Relaxed surfaces of Mn8InGa (I4/mmm)

Miller indices refer to the conventional cell with roughly a = 4.0 Å, c = 37.5 Å. A slab's termination, or an adsorbate's site, needn't be the most stable one. Unless it was free, the lattice is the bulk crystal's, which may come from another functional.

A (001) slab (2 Ga, 2 In and 16 Mn atoms, net moment 1.8 μB), relaxed in r2SCAN with the first 8 atoms held:
20
Lattice="4.053 0 0 0 4.053 0 0 0 31.0736" pbc="T T F"
In 2.027 2.027 12.713
Mn 0 0 12.832
Mn 2.027 0 14.756
Mn 0 2.027 14.756
Ga 0 0 16.537
Mn 2.027 2.027 16.519
Mn 2.027 0 18.308
Mn 0 2.027 18.308
Mn 2.027 0 7.272
Mn 0 2.027 7.272
Mn 0 0 8.977
Mn 2.027 2.027 8.955
Mn 2.027 0 10.727
Mn 0 2.027 10.727
Mn 0 0 20.083
Ga 2.027 2.027 20.069
Mn 2.027 0 21.847
Mn 0 2.027 21.847
Mn 2.027 2.027 23.674
In 0 0 23.913
